Relaxed structures from a DFT study of C at the (20-21)[1-210] symmetric tilt grain boundary in hcp Ru

They can include metastable forms and reference structures, such as a clean host or a free molecule. Learned potentials proposed many of the starting structures, and made any amorphous part.

A bicrystal and its third vector (CRu132), relaxed in r2SCAN:
133
Lattice="8.1123 0 -0.0001 -4.0562 8.8405 -0.0002 -0.0002 -0.0005 25.1317" pbc="T T T"
Ru 1.351 1.643 0
Ru 4.055 1.642 0
Ru 6.759 1.643 0
Ru -1.352 8.218 0
Ru 1.35 8.218 0
Ru 4.055 8.217 0
Ru -1.353 4.107 1.174
Ru 1.351 4.107 1.174
Ru 4.055 4.108 1.174
Ru -2.704 6.348 1.329
Ru -0.001 6.347 1.331
Ru 2.702 6.348 1.329
Ru -2.706 8.837 2.204
Ru -0.001 8.838 2.205
Ru 2.704 8.838 2.204
Ru -0.001 2.243 2.369
Ru 2.703 2.244 2.369
Ru 5.407 2.244 2.369
Ru -0.001 4.71 3.388
Ru 2.703 4.71 3.385
Ru 5.407 4.71 3.385
Ru -1.354 6.992 3.522
Ru 1.352 6.992 3.522
Ru 4.055 6.992 3.519
Ru -0.001 0.609 4.481
Ru 2.704 0.609 4.479
Ru 5.407 0.609 4.479
Ru 1.351 2.86 4.665
Ru 4.055 2.86 4.66
Ru 6.759 2.86 4.665
Ru -1.353 5.345 5.616
Ru 1.351 5.345 5.616
Ru 4.055 5.345 5.612
Ru -2.705 7.607 5.81
Ru -0.001 7.606 5.809
Ru 2.703 7.607 5.81
Ru 1.349 1.228 6.73
Ru 4.055 1.227 6.723
Ru 6.761 1.228 6.73
Ru -0.001 3.485 6.925
Ru 2.704 3.488 6.918
Ru 5.406 3.488 6.918
Ru -2.708 5.974 7.875
Ru -0.001 5.971 7.872
Ru 2.706 5.974 7.875
Ru -1.352 8.222 8.05
Ru 1.35 8.222 8.05
Ru 4.055 8.228 8.06
Ru -0.001 1.835 9.011
Ru 2.715 1.838 9
Ru 5.395 1.838 9
Ru -1.363 4.124 9.155
Ru 1.361 4.124 9.155
Ru 4.055 4.121 9.154
Ru -1.372 6.6 10.154
Ru 1.37 6.6 10.154
Ru 4.055 6.592 10.181
Ru -2.699 8.831 10.339
Ru -0.001 8.828 10.346
Ru 2.697 8.831 10.339
Ru 1.382 2.46 11.213
Ru 4.055 2.479 11.221
Ru 6.728 2.46 11.213
Ru -0.001 4.774 11.31
Ru 2.716 4.737 11.381
Ru 5.395 4.737 11.381
Ru -0.002 0.568 12.566
Ru 2.726 0.583 12.566
Ru 5.383 0.583 12.566
C -0.002 3.14 12.566
Ru -0.002 7.13 12.566
Ru -2.702 7.178 12.566
Ru 2.698 7.178 12.566
Ru 2.714 4.736 13.75
Ru 5.393 4.736 13.75
Ru -0.003 4.774 13.821
Ru 1.38 2.459 13.92
Ru 4.054 2.478 13.912
Ru 6.727 2.459 13.919
Ru -2.7 8.83 14.792
Ru -0.002 8.827 14.786
Ru 2.696 8.83 14.792
Ru -1.374 6.599 14.978
Ru 1.369 6.599 14.978
Ru 4.054 6.591 14.95
Ru -1.365 4.123 15.976
Ru 1.36 4.123 15.977
Ru 4.054 4.12 15.978
Ru -0.002 1.834 16.121
Ru 2.714 1.837 16.131
Ru 5.394 1.837 16.131
Ru -1.353 8.221 17.082
Ru 1.349 8.221 17.082
Ru 4.054 8.227 17.072
Ru -2.709 5.973 17.257
Ru -0.002 5.97 17.26
Ru 2.704 5.973 17.257
Ru -0.002 3.484 18.207
Ru 2.703 3.487 18.214
Ru 5.405 3.487 18.214
Ru 1.348 1.227 18.402
Ru 4.054 1.226 18.409
Ru 6.76 1.227 18.402
Ru -2.706 7.606 19.321
Ru -0.002 7.606 19.323
Ru 2.702 7.606 19.321
Ru -1.354 5.344 19.516
Ru 1.35 5.344 19.516
Ru 4.054 5.345 19.52
Ru 1.35 2.859 20.467
Ru 4.054 2.859 20.472
Ru 6.758 2.859 20.467
Ru -0.002 0.608 20.651
Ru 2.702 0.609 20.652
Ru 5.405 0.609 20.652
Ru -1.355 6.992 21.61
Ru 1.351 6.992 21.61
Ru 4.054 6.991 21.613
Ru -0.002 4.71 21.744
Ru 2.702 4.709 21.747
Ru 5.406 4.709 21.747
Ru -0.002 2.243 22.763
Ru 2.702 2.243 22.763
Ru 5.406 2.243 22.763
Ru -2.707 8.837 22.928
Ru -0.002 8.837 22.927
Ru 2.703 8.837 22.928
Ru -2.705 6.347 23.802
Ru -0.002 6.347 23.801
Ru 2.701 6.347 23.802
Ru -1.354 4.106 23.958
Ru 1.35 4.106 23.958
Ru 4.054 4.107 23.958

A bicrystal and its third vector (CRu44), relaxed in r2SCAN:
45
Lattice="2.7041 0 0.0001 -1.352 8.8405 -0.0001 0.0006 -0.0002 25.237" pbc="T T T"
Ru 1.351 1.644 0
Ru 1.351 8.226 0
Ru 1.353 4.113 1.173
Ru 0 6.352 1.328
Ru 1.353 0.001 2.208
Ru 0.001 2.248 2.369
Ru 0.001 4.717 3.388
Ru 1.353 6.998 3.519
Ru 0.001 0.613 4.48
Ru 1.353 2.864 4.661
Ru 1.353 5.349 5.616
Ru 0.001 7.612 5.81
Ru 1.353 1.239 6.734
Ru 0.001 3.496 6.915
Ru 0.001 5.978 7.877
Ru 1.353 8.228 8.052
Ru 0.001 1.84 8.986
Ru 1.353 4.131 9.166
Ru 1.353 6.624 10.151
Ru 0.001 8.825 10.348
Ru 1.352 2.421 11.266
Ru 0.001 4.795 11.336
Ru 0 0.493 12.619
C 0 3.199 12.619
Ru 0 7.108 12.619
Ru -0.001 4.796 13.901
Ru 1.352 2.421 13.971
Ru -0.001 8.825 14.889
Ru 1.351 6.625 15.086
Ru 1.351 4.132 16.072
Ru -0.001 1.84 16.252
Ru 1.351 8.229 17.186
Ru -0.001 5.979 17.361
Ru -0.001 3.497 18.323
Ru 1.351 1.24 18.504
Ru -0.001 7.613 19.428
Ru 1.351 5.35 19.622
Ru 1.351 2.865 20.577
Ru -0.001 0.614 20.757
Ru 1.351 6.999 21.718
Ru -0.002 4.717 21.85
Ru -0.001 2.249 22.869
Ru 1.351 0.002 23.03
Ru -0.001 6.352 23.909
Ru 1.351 4.113 24.065
